Relaxed surfaces of LaNi5Si2 (Immm)

Miller indices refer to the conventional cell with roughly a = 3.7 Å, b = 6.6 Å, c = 9.3 Å. A slab's termination, or an adsorbate's site, needn't be the most stable one. Unless it was free, the lattice is the bulk crystal's, which may come from another functional.

A (103) slab (4 La, 20 Ni and 8 Si atoms), relaxed in RPBE:
32
Lattice="6.6575 0 0 -3.3288 7.3025 0 0 0 24.1778" pbc="T T F"
Si 3.329 1.37 7.883
La 0 5.579 8.39
Ni 2.102 3.189 8.524
Ni 4.556 3.189 8.524
Ni 3.329 5.827 8.529
Ni 1.306 0.673 8.786
Ni 5.351 0.673 8.786
Si 0 2.59 9.076
Si 3.329 4.325 10.124
Ni -2.07 6.271 10.777
Ni 2.07 6.271 10.777
Ni -1.227 3.646 10.911
Ni 1.227 3.646 10.911
Ni 0 1.345 10.984
La 3.329 1.251 10.968
Si 0 5.569 11.533
Si 3.329 7.118 12.645
Ni 0 4.04 13.194
La 3.329 4.133 13.21
Ni 1.227 1.738 13.267
Ni 5.43 1.738 13.267
Ni -1.259 6.416 13.401
Ni 1.259 6.416 13.401
Si 3.329 1.059 14.054
Si 0 2.794 15.102
Ni -1.306 4.711 15.392
Ni 1.306 4.711 15.392
Ni 0 6.86 15.649
Ni 2.102 2.195 15.654
Ni 4.556 2.195 15.654
La 3.329 7.108 15.788
Si 3.329 4.014 16.295

A (103) slab with H added as an adsorbate (1 H, 4 La, 20 Ni and 8 Si atoms), relaxed in RPBE with the first 16 atoms held:
33
Lattice="6.6575 0 0 -3.3288 7.3025 0 0 0 24.1778" pbc="T T F"
Si 3.329 1.37 6.633
La 0 5.579 7.14
Ni 2.102 3.189 7.274
Ni 4.556 3.189 7.274
Ni 3.329 5.827 7.279
Ni 1.306 0.673 7.536
Ni 5.351 0.673 7.536
Si 0 2.59 7.826
Si 3.329 4.325 8.874
Ni -2.07 6.271 9.527
Ni 2.07 6.271 9.527
Ni 0 1.345 9.734
La 3.329 1.251 9.718
Ni -1.227 3.646 9.661
Ni 1.227 3.646 9.661
Si 0 5.569 10.283
Si 3.334 7.131 11.4
Ni 1.208 1.763 12.002
Ni 5.406 1.751 12.015
Ni 0.007 4.056 11.956
La 3.339 4.146 11.965
Ni 1.262 6.43 12.137
Ni -1.243 6.43 12.174
Si 3.301 1.079 12.775
Si -0.05 2.787 13.855
Ni 1.308 4.712 14.134
Ni -1.295 4.712 14.151
Ni 2.077 2.246 14.36
Ni 0.104 6.923 14.432
Ni 4.531 2.111 14.508
La 3.384 7.11 14.558
Si 3.339 4.033 15.026
H 4.387 0.636 15.357

A (103) slab with H added as an adsorbate (1 H, 4 La, 20 Ni and 8 Si atoms), relaxed in RPBE with the first 16 atoms held:
33
Lattice="6.6575 0 0 -3.3288 7.3025 0 0 0 24.1778" pbc="T T F"
Si 3.329 1.37 6.633
La 0 5.579 7.14
Ni 2.102 3.189 7.274
Ni 4.556 3.189 7.274
Ni 3.329 5.827 7.279
Ni 1.306 0.673 7.536
Ni 5.351 0.673 7.536
Si 0 2.59 7.826
Si 3.329 4.325 8.874
Ni -2.07 6.271 9.527
Ni 2.07 6.271 9.527
Ni 0 1.345 9.734
La 3.329 1.251 9.718
Ni -1.227 3.646 9.661
Ni 1.227 3.646 9.661
Si 0 5.569 10.283
Si 3.332 7.128 11.397
Ni 1.225 1.751 12.015
Ni 5.432 1.762 11.991
Ni -0.013 4.073 11.974
La 3.333 4.141 11.973
Ni -1.247 6.434 12.123
Ni 1.264 6.434 12.156
Si 3.339 1.065 12.789
Si -0.006 2.803 13.853
Ni 1.306 4.723 14.149
Ni -1.295 4.719 14.309
Ni 2.094 2.183 14.392
Ni 4.547 2.209 14.387
Ni -0.02 6.862 14.408
La 3.354 7.101 14.554
Si 3.291 3.995 15.052
H -1.05 6.01 15.368

A (103) slab with H added as an adsorbate (1 H, 4 La, 20 Ni and 8 Si atoms), relaxed in RPBE with the first 16 atoms held:
33
Lattice="6.6575 0 0 -3.3288 7.3025 0 0 0 24.1778" pbc="T T F"
Si 3.329 1.37 6.633
La 0 5.579 7.14
Ni 2.102 3.189 7.274
Ni 4.556 3.189 7.274
Ni 3.329 5.827 7.279
Ni 1.306 0.673 7.536
Ni 5.351 0.673 7.536
Si 0 2.59 7.826
Si 3.329 4.325 8.874
Ni -2.07 6.271 9.527
Ni 2.07 6.271 9.527
Ni 0 1.345 9.734
La 3.329 1.251 9.718
Ni -1.227 3.646 9.661
Ni 1.227 3.646 9.661
Si 0 5.569 10.283
Si 3.329 7.126 11.398
Ni 1.223 1.758 11.995
Ni 5.434 1.758 11.995
Ni 0 4.071 11.973
La 3.329 4.144 11.984
Ni -1.257 6.433 12.144
Ni 1.257 6.433 12.144
Si 3.329 1.068 12.772
Si 0 2.801 13.85
Ni -1.279 4.728 14.294
Ni 1.279 4.728 14.294
Ni 2.101 2.179 14.389
Ni 4.556 2.179 14.389
Ni 0 6.931 14.438
La 3.329 7.096 14.556
Si 3.329 4.004 15.029
H 0 5.442 15.248

A (103) slab with CO added as an adsorbate (1 C, 4 La, 20 Ni, 1 O and 8 Si atoms), relaxed in RPBE with the first 16 atoms held:
34
Lattice="6.6575 0 0 -3.3288 7.3025 0 0 0 24.1778" pbc="T T F"
Si 3.329 1.37 6.633
La 0 5.579 7.14
Ni 2.102 3.189 7.274
Ni 4.556 3.189 7.274
Ni 3.329 5.827 7.279
Ni 1.306 0.673 7.536
Ni 5.351 0.673 7.536
Si 0 2.59 7.826
Si 3.329 4.325 8.874
Ni -2.07 6.271 9.527
Ni 2.07 6.271 9.527
Ni 0 1.345 9.734
La 3.329 1.251 9.718
Ni -1.227 3.646 9.661
Ni 1.227 3.646 9.661
Si 0 5.569 10.283
Si 3.329 7.118 11.401
Ni 1.227 1.744 11.994
Ni 5.43 1.744 11.994
Ni 0 4.056 11.956
La 3.329 4.138 11.977
Ni -1.255 6.431 12.159
Ni 1.255 6.431 12.159
Si 3.329 1.054 12.779
Si 0 2.764 13.837
Ni -1.316 4.674 14.149
Ni 1.316 4.674 14.149
Ni 2.102 2.174 14.379
Ni 4.556 2.174 14.379
Ni 0 6.823 14.462
La 3.329 7.085 14.571
Si 3.329 3.986 15.031
C 0 6.434 16.178
O 0 6.239 17.329
